Relaxed structures: F-43m ZnS(100) on Pnma Sr2Sn(001)

6 cells of ZnS(100) on 2 of Sr2Sn(001), with [010] along [010]; the film is strained by +4.1% and −0.4% in the plane and −2.2% along its normal. The learned potential PET-MAD placed the film on the substrate, for up to three pairs of terminations. DFT then relaxed up to 6 Å on each side of the interface, with the rest of the substrate held and the rest of the film rigid, and the same atoms of each slab alone.

The interface (42 S, 20 Sn, 40 Sr and 42 Zn atoms), relaxed in r2SCAN+rVV10:
144
Lattice="5.3505 0 0 0 16.7763 0 0 0 56" pbc="T T F"
Sr 4.013 3.938 7.159
Sr 4.013 12.326 7.159
Sn 1.337 2.15 7.9
Sr 1.33 7.216 7.872
Sn 1.337 10.538 7.9
Sr 1.33 15.604 7.872
Sr 4.01 1.193 9.572
Sr 4.01 9.581 9.572
Sn 4.008 6.256 9.79
Sn 4.008 14.644 9.79
Sr 1.336 4.05 10.645
Sr 1.336 12.438 10.645
Sr 1.338 8.209 12.011
Sr 1.338 16.598 12.011
Sn 4.013 2.107 12.758
Sn 4.013 10.495 12.758
Sr 4.013 5.503 13.092
Sr 4.013 13.891 13.092
Sr 1.338 2.885 14.578
Sr 1.338 11.273 14.578
Sn 1.338 6.281 14.913
Sn 1.338 14.669 14.913
Sr 4.013 0.179 15.66
Sr 4.013 8.567 15.66
Sr 4.013 4.373 17.05
Sr 4.013 12.761 17.05
Sn 1.338 2.087 17.797
Sn 1.338 10.475 17.797
Sr 1.338 7.079 18.131
Sr 1.338 15.467 18.131
Sr 4.013 1.309 19.617
Sr 4.013 9.697 19.617
Sn 4.013 6.301 19.951
Sn 4.013 14.689 19.951
Sr 1.338 4.015 20.699
Sr 1.338 12.403 20.699
Sr 1.338 8.209 22.088
Sr 1.338 16.598 22.088
Sn 4.013 2.107 22.836
Sn 4.013 10.495 22.836
Sr 4.013 5.503 23.17
Sr 4.013 13.891 23.17
Sr 1.338 2.885 24.656
Sr 1.338 11.273 24.656
Sn 1.338 6.281 24.99
Sn 1.338 14.669 24.99
Sr 4.013 0.179 25.737
Sr 4.013 8.567 25.737
Sr 4.089 4.229 27.053
Sr 3.928 12.582 27.108
Sn 1.395 2.19 27.921
Sn 1.186 10.469 28.005
Sr 1.431 7.233 28.128
Sr 1.241 15.685 28.052
Sn 3.9 14.692 29.444
Sn 4.164 6.227 29.79
Sr 3.965 1.202 30.136
Sr 3.755 9.756 30.402
Sr 1.32 4.108 30.561
Sr 1.158 12.951 30.738
Zn 0.562 7.044 31.64
Zn 3.704 15.313 31.884
Zn 3.967 4.961 32.033
S 2.375 0.253 32.721
S 2.491 11.306 32.715
S 4.957 3.027 32.757
S 5.004 8.687 32.886
S 2.123 5.856 33.041
S 5.158 14.095 33.091
Zn 1.103 10.091 34.1
Zn 3.635 1.538 34.157
Zn 3.679 7.344 34.244
Zn 3.667 12.679 34.178
Zn 1.101 15.635 34.206
Zn 0.909 4.321 34.327
S 5.041 0.238 35.485
S 2.342 2.969 35.506
S 4.941 5.81 35.522
S 2.313 8.642 35.536
S 5.064 11.361 35.515
S 2.394 14.179 35.511
Zn 0.996 1.591 36.843
Zn 3.649 4.386 36.845
Zn 0.998 7.204 36.822
Zn 3.703 10.016 36.827
Zn 1.011 12.808 36.803
Zn 3.706 15.584 36.806
S 2.344 0.21 38.136
S 5.02 3.007 38.136
S 2.344 5.803 38.136
S 5.02 8.599 38.136
S 2.344 11.395 38.136
S 5.02 14.191 38.136
Zn 3.682 1.609 39.449
Zn 1.007 4.405 39.449
Zn 3.682 7.201 39.449
Zn 1.007 9.997 39.449
Zn 3.682 12.793 39.449
Zn 1.007 15.589 39.449
S 5.02 0.21 40.762
S 2.344 3.007 40.762
S 5.02 5.803 40.762
S 2.344 8.599 40.762
S 5.02 11.395 40.762
S 2.344 14.191 40.762
Zn 1.007 1.609 42.075
Zn 3.682 4.405 42.075
Zn 1.007 7.201 42.075
Zn 3.682 9.997 42.075
Zn 1.007 12.793 42.075
Zn 3.682 15.589 42.075
S 2.344 0.21 43.388
S 5.02 3.007 43.388
S 2.344 5.803 43.388
S 5.02 8.599 43.388
S 2.344 11.395 43.388
S 5.02 14.191 43.388
Zn 3.68 1.611 44.678
Zn 1.005 4.405 44.702
Zn 3.68 7.203 44.678
Zn 1.005 9.998 44.702
Zn 3.68 12.795 44.678
Zn 1.005 15.59 44.702
S 5.001 0.219 46.01
S 2.356 2.999 46.011
S 5.001 5.811 46.01
S 2.356 8.591 46.011
S 5.001 11.403 46.01
S 2.356 14.183 46.011
Zn 1 1.611 47.32
Zn 3.676 4.407 47.348
Zn 1 7.203 47.32
Zn 3.676 9.999 47.348
Zn 1 12.795 47.32
Zn 3.676 15.591 47.348
S 2.204 0.095 48.69
S 5.152 3.13 48.691
S 2.204 5.687 48.69
S 5.152 8.723 48.691
S 2.204 11.279 48.69
S 5.152 14.315 48.691
Zn 3.681 1.611 48.867
Zn 3.681 7.203 48.867
Zn 3.681 12.795 48.867

The strained slab of F-43m ZnS(100) alone (42 S and 42 Zn atoms), relaxed in r2SCAN+rVV10:
84
Lattice="5.3505 0 0 0 16.7763 0 0 0 30.24" pbc="T T F"
Zn 3.668 4.409 7.014
Zn 3.672 9.997 7.017
Zn 3.671 15.592 7.014
S 2.199 0.335 7.19
S 5.145 2.89 7.187
S 2.197 5.929 7.189
S 5.148 8.48 7.19
S 2.201 11.519 7.188
S 5.147 14.075 7.188
Zn 3.676 1.609 8.528
Zn 3.675 7.201 8.529
Zn 3.677 12.794 8.528
Zn 0.998 4.406 8.556
Zn 1 9.999 8.557
Zn 0.999 15.591 8.557
S 4.998 0.207 9.874
S 2.351 3.015 9.873
S 4.998 5.798 9.875
S 2.352 8.607 9.874
S 4.998 11.391 9.874
S 2.352 14.199 9.873
Zn 1 1.611 11.173
Zn 3.675 4.405 11.195
Zn 1 7.202 11.173
Zn 3.675 9.998 11.195
Zn 1 12.795 11.173
Zn 3.675 15.591 11.195
S 2.336 0.211 12.495
S 5.011 3.008 12.495
S 2.336 5.804 12.495
S 5.011 8.6 12.495
S 2.336 11.396 12.495
S 5.011 14.192 12.495
Zn 3.674 1.609 13.808
Zn 0.998 4.406 13.808
Zn 3.674 7.202 13.808
Zn 0.998 9.998 13.808
Zn 3.674 12.794 13.808
Zn 0.998 15.59 13.808
S 5.011 0.211 15.121
S 2.336 3.008 15.121
S 5.011 5.804 15.121
S 2.336 8.6 15.121
S 5.011 11.396 15.121
S 2.336 14.192 15.121
Zn 0.998 1.609 16.434
Zn 3.674 4.406 16.434
Zn 0.998 7.202 16.434
Zn 3.674 9.998 16.434
Zn 0.998 12.794 16.434
Zn 3.674 15.59 16.434
S 2.336 0.211 17.747
S 5.011 3.008 17.747
S 2.336 5.804 17.747
S 5.011 8.6 17.747
S 2.336 11.396 17.747
S 5.011 14.192 17.747
Zn 3.671 1.612 19.037
Zn 3.671 7.204 19.037
Zn 3.671 12.796 19.037
Zn 0.997 4.406 19.061
Zn 0.997 9.999 19.061
Zn 0.997 15.591 19.061
S 4.993 0.22 20.369
S 2.348 3 20.37
S 4.993 5.812 20.369
S 2.348 8.592 20.37
S 4.993 11.404 20.369
S 2.348 14.184 20.37
Zn 0.992 1.612 21.68
Zn 3.668 4.408 21.707
Zn 0.992 7.204 21.68
Zn 3.668 10 21.707
Zn 0.992 12.796 21.68
Zn 3.668 15.592 21.707
S 2.196 0.096 23.049
S 5.143 3.131 23.05
S 2.196 5.688 23.049
S 5.143 8.724 23.05
S 2.196 11.28 23.049
S 5.143 14.316 23.05
Zn 3.673 1.612 23.226
Zn 3.673 7.204 23.226
Zn 3.673 12.796 23.226

The interface (42 S, 20 Sn, 40 Sr and 42 Zn atoms), relaxed in r2SCAN+rVV10:
144
Lattice="5.3505 0 0 0 16.7763 0 0 0 57.6" pbc="T T F"
Sr 4.013 3.938 7.052
Sr 4.013 12.326 7.052
Sn 1.337 2.15 7.793
Sr 1.33 7.216 7.766
Sn 1.337 10.538 7.793
Sr 1.33 15.604 7.766
Sr 4.01 1.193 9.466
Sr 4.01 9.581 9.466
Sn 4.008 6.256 9.684
Sn 4.008 14.644 9.684
Sr 1.336 4.05 10.539
Sr 1.336 12.438 10.539
Sr 1.338 8.209 11.905
Sr 1.338 16.598 11.905
Sn 4.013 2.107 12.652
Sn 4.013 10.495 12.652
Sr 4.013 5.503 12.986
Sr 4.013 13.891 12.986
Sr 1.338 2.885 14.472
Sr 1.338 11.273 14.472
Sn 1.338 6.281 14.806
Sn 1.338 14.669 14.806
Sr 4.013 0.179 15.553
Sr 4.013 8.567 15.553
Sr 4.013 4.373 16.943
Sr 4.013 12.761 16.943
Sn 1.338 2.087 17.691
Sn 1.338 10.475 17.691
Sr 1.338 7.079 18.025
Sr 1.338 15.467 18.025
Sr 4.013 1.309 19.511
Sr 4.013 9.697 19.511
Sn 4.013 6.301 19.845
Sn 4.013 14.689 19.845
Sr 1.338 4.015 20.592
Sr 1.338 12.403 20.592
Sr 1.338 8.209 21.982
Sr 1.338 16.598 21.982
Sn 4.013 2.107 22.729
Sn 4.013 10.495 22.729
Sr 4.013 5.503 23.064
Sr 4.013 13.891 23.064
Sr 1.338 2.885 24.55
Sr 1.338 11.273 24.55
Sn 1.338 6.281 24.884
Sn 1.338 14.669 24.884
Sr 4.013 0.179 25.631
Sr 4.013 8.567 25.631
Sr 4.008 12.717 26.942
Sr 3.953 4.186 27.166
Sn 1.373 10.499 27.706
Sn 1.234 2.032 27.863
Sr 1.307 7.146 28.058
Sr 1.409 15.473 28.087
Sr 4.083 9.652 29.505
Sn 3.947 6.326 29.711
Sn 4.224 14.296 29.784
Sr 3.88 0.993 29.862
Sr 1.618 12.331 30.618
Sr 1.107 4.225 30.849
S 3.727 3.17 31.655
S 3.128 15.498 31.855
Zn 3.995 6.901 32.137
S 3.821 10.758 32.072
Zn 5.295 12.197 33.357
Zn 1.776 13.876 33.378
Zn 4.42 16.404 33.481
Zn 2.727 3.088 33.619
Zn 2.794 9.44 33.572
S 1.056 4.428 34.333
S 3.646 7.425 34.366
S 0.958 10.243 34.608
S 0.902 15.69 34.64
S 3.579 13.03 34.736
S 3.764 1.47 34.77
Zn 2.306 5.874 35.716
Zn 5.131 3.145 35.843
Zn 5.098 8.701 35.847
Zn 2.22 0.278 36.011
Zn 2.353 11.525 35.981
Zn 4.957 14.314 36.026
S 3.683 4.519 37.117
S 1.025 7.257 37.146
S 3.701 10.053 37.208
S 0.974 1.743 37.261
S 0.978 12.905 37.272
S 3.623 15.715 37.296
Zn 5.006 0.309 38.531
Zn 2.331 3.105 38.531
Zn 5.006 5.901 38.531
Zn 2.331 8.697 38.531
Zn 5.006 11.493 38.531
Zn 2.331 14.289 38.531
S 3.668 1.707 39.844
S 0.993 4.503 39.844
S 3.668 7.299 39.844
S 0.993 10.095 39.844
S 3.668 12.891 39.844
S 0.993 15.687 39.844
Zn 2.331 0.309 41.157
Zn 5.006 3.105 41.157
Zn 2.331 5.901 41.157
Zn 5.006 8.697 41.157
Zn 2.331 11.493 41.157
Zn 5.006 14.289 41.157
S 0.993 1.707 42.47
S 3.668 4.503 42.47
S 0.993 7.299 42.47
S 3.668 10.095 42.47
S 0.993 12.891 42.47
S 3.668 15.687 42.47
Zn 5.006 0.309 43.783
Zn 2.331 3.105 43.783
Zn 5.006 5.901 43.783
Zn 2.331 8.697 43.783
Zn 5.006 11.493 43.783
Zn 2.331 14.289 43.783
S 3.667 1.705 45.109
S 0.992 4.503 45.078
S 3.667 7.297 45.109
S 0.992 10.095 45.078
S 3.667 12.89 45.109
S 0.992 15.687 45.078
Zn 2.31 0.286 46.406
Zn 5.017 3.128 46.404
Zn 2.31 5.878 46.406
Zn 5.017 8.72 46.404
Zn 2.31 11.471 46.406
Zn 5.017 14.312 46.404
S 0.989 1.709 47.712
S 3.668 4.505 47.748
S 0.989 7.301 47.712
S 3.668 10.097 47.748
S 0.989 12.893 47.712
S 3.668 15.689 47.748
Zn 4.672 0.647 48.954
Zn 2.659 2.779 48.952
Zn 4.672 6.239 48.954
Zn 2.659 8.371 48.952
Zn 4.672 11.831 48.954
Zn 2.659 13.963 48.952
S 3.656 1.705 50.548
S 3.656 7.297 50.548
S 3.656 12.889 50.548

The strained slab of F-43m ZnS(100) alone (42 S and 42 Zn atoms), relaxed in r2SCAN+rVV10:
84
Lattice="5.3505 0 0 0 16.7763 0 0 0 32" pbc="T T F"
S 3.659 4.51 6.593
S 3.659 10.102 6.593
S 3.659 15.694 6.594
Zn 2.661 3.45 8.2
Zn 4.662 5.563 8.201
Zn 2.661 9.042 8.2
Zn 4.663 11.155 8.201
Zn 2.661 14.634 8.2
Zn 4.663 16.747 8.201
S 3.661 1.711 9.411
S 3.661 7.303 9.411
S 3.661 12.895 9.411
S 0.986 4.506 9.45
S 0.986 10.098 9.45
S 0.986 15.69 9.45
Zn 2.307 0.337 10.755
Zn 5.014 3.084 10.755
Zn 2.307 5.929 10.754
Zn 5.014 8.676 10.755
Zn 2.308 11.521 10.754
Zn 5.014 14.268 10.756
S 0.985 1.71 12.077
S 3.66 4.506 12.052
S 0.985 7.302 12.077
S 3.66 10.098 12.052
S 0.985 12.894 12.077
S 3.66 15.69 12.052
Zn 4.998 0.311 13.374
Zn 2.323 3.107 13.374
Zn 4.998 5.903 13.374
Zn 2.323 8.7 13.374
Zn 4.998 11.496 13.374
Zn 2.323 14.292 13.374
S 3.66 1.709 14.687
S 0.985 4.505 14.687
S 3.66 7.301 14.687
S 0.985 10.098 14.687
S 3.66 12.894 14.687
S 0.985 15.69 14.687
Zn 2.323 0.311 16
Zn 4.998 3.107 16
Zn 2.323 5.903 16
Zn 4.998 8.7 16
Zn 2.323 11.496 16
Zn 4.998 14.292 16
S 0.985 1.709 17.313
S 3.66 4.505 17.313
S 0.985 7.301 17.313
S 3.66 10.098 17.313
S 0.985 12.894 17.313
S 3.66 15.69 17.313
Zn 4.998 0.311 18.626
Zn 2.323 3.107 18.626
Zn 4.998 5.903 18.626
Zn 2.323 8.7 18.626
Zn 4.998 11.496 18.626
Zn 2.323 14.292 18.626
S 0.984 4.505 19.92
S 0.984 10.097 19.92
S 0.984 15.689 19.92
S 3.659 1.708 19.951
S 3.659 7.3 19.951
S 3.659 12.892 19.951
Zn 2.302 0.289 21.248
Zn 5.01 3.131 21.246
Zn 2.302 5.881 21.248
Zn 5.01 8.723 21.246
Zn 2.302 11.473 21.248
Zn 5.01 14.315 21.246
S 0.982 1.712 22.555
S 3.66 4.508 22.59
S 0.982 7.304 22.555
S 3.66 10.1 22.59
S 0.982 12.896 22.555
S 3.66 15.692 22.59
Zn 4.665 0.65 23.797
Zn 2.651 2.782 23.794
Zn 4.665 6.242 23.797
Zn 2.651 8.374 23.794
Zn 4.665 11.834 23.797
Zn 2.651 13.966 23.794
S 3.648 1.708 25.391
S 3.648 7.3 25.391
S 3.648 12.892 25.391
